Relaxed structures: In0.25Al0.75As0.375P0.625/ZnSe on GaAs(110)

Each layer is strained to the substrate's lattice, and an alloy is one quasirandom cell.

A superlattice of the two layers (Al24As12In8P20Se32Zn32), relaxed in r2SCAN:
128
Lattice="7.9917 0 0 0 11.302 0 0 0 31.9084" pbc="T T T"
As 2.003 4.184 0.904
P 2.012 10.001 0.942
As 5.983 4.04 1.018
Al 0.014 11.251 1.033
In 4.04 5.697 1.104
In 7.944 5.679 1.132
As 5.989 9.868 1.054
Al 3.991 11.286 1.104
As 7.915 1.332 3.044
P 4.07 1.329 3.078
In 2.035 2.849 3.11
Al 5.947 2.773 3.083
Al 5.992 8.542 3.132
In 1.999 8.597 3.056
P 7.908 7.149 3.175
P 4.079 7.151 3.156
As 5.979 4.295 5.04
Al 4.02 0.026 5.066
P 2.01 4.403 5.131
Al 0.018 5.735 5.081
Al 3.976 5.754 5.068
P 5.98 9.947 5.055
P 2.014 10.044 5.132
Al 7.971 11.261 5.053
Al 2.044 2.849 6.938
P 0.005 7.247 6.919
P 3.992 7.248 6.912
P 3.989 1.44 6.989
As 0.005 1.451 6.98
Al 5.945 2.794 6.981
Al 5.989 8.54 6.952
Al 2.005 8.588 6.989
As 2.008 4.219 8.93
P 2.015 10.004 8.908
Al 3.98 0.063 8.967
As 5.976 4.099 9.015
In 4.033 5.798 8.993
In 7.949 5.772 8.992
As 5.98 9.896 9.004
Al 0.02 11.298 8.96
P 4.07 1.306 11.011
As 7.911 1.304 11.022
Al 5.945 2.756 11.042
In 2 8.606 11.037
In 2.032 2.822 11.103
P 4.08 7.161 11.12
P 7.906 7.156 11.114
Al 5.989 8.551 11.093
Al 4.021 0.036 13.021
As 5.979 4.303 12.97
Al 0.01 5.742 13.013
Al 3.982 5.758 13.019
P 5.978 9.934 13.039
P 2.007 4.422 13.087
P 2.013 10.038 13.132
Al 7.967 11.268 13.052
As 0.004 1.499 14.941
P 3.988 1.501 14.894
Al 5.95 2.826 14.912
Al 2.037 2.871 14.882
P -0.001 7.152 14.917
P 3.993 7.151 14.931
Al 2.001 8.463 14.896
Al 5.988 8.451 14.883
Zn 3.984 0.075 16.75
Zn 0.009 0.022 16.838
Zn 0.002 5.725 16.763
Zn 3.988 5.736 16.78
Se 2.003 4.232 16.907
Se 5.983 4.24 16.9
Se 2.01 9.852 16.91
Se 5.979 9.865 16.882
Se 3.995 1.351 18.866
Se 7.988 1.356 18.903
Zn 1.998 2.763 18.891
Zn 5.989 2.769 18.886
Se 3.996 7.002 18.892
Se 7.987 7.005 18.875
Zn 2.001 8.409 18.902
Zn 5.987 8.419 18.883
Se 1.996 4.183 20.879
Se 5.994 4.179 20.883
Zn 3.997 5.591 20.884
Zn 7.989 5.598 20.875
Se 1.997 9.837 20.884
Se 5.993 9.836 20.875
Zn 7.99 11.248 20.894
Zn 3.996 11.25 20.872
Se 0.001 1.354 22.891
Se 3.997 1.352 22.88
Zn 1.999 2.766 22.875
Zn 5.994 2.764 22.882
Se 0.001 7.01 22.876
Se 3.997 7.009 22.878
Zn 2 8.423 22.881
Zn 5.994 8.423 22.875
Se 2.001 4.184 24.866
Se 5.996 4.181 24.877
Zn 0.001 5.594 24.874
Zn 4 5.593 24.872
Se 2.001 9.833 24.882
Se 5.995 9.83 24.877
Zn 0.001 11.245 24.89
Zn 4 11.249 24.889
Se 0.001 1.372 26.88
Se 4.001 1.371 26.888
Zn 2.002 2.78 26.866
Zn 5.997 2.788 26.889
Se 0.003 6.993 26.881
Se 4 6.993 26.875
Zn 2.002 8.405 26.872
Zn 5.997 8.409 26.874
Se 5.997 9.845 28.849
Zn 0.009 11.226 28.848
Se 2 4.162 28.88
Se 5.998 4.177 28.908
Zn 0.012 5.597 28.899
Zn 3.99 5.589 28.884
Se 2.001 9.835 28.851
Zn 3.994 11.228 28.866
Se 0.011 7.132 30.824
Se 3.993 7.131 30.796
Se 0.001 1.301 30.888
Se 4 1.298 30.922
Zn 2.001 2.762 30.898
Zn 5.995 2.761 30.914
Zn 5.993 8.552 30.939
Zn 2.009 8.597 30.983
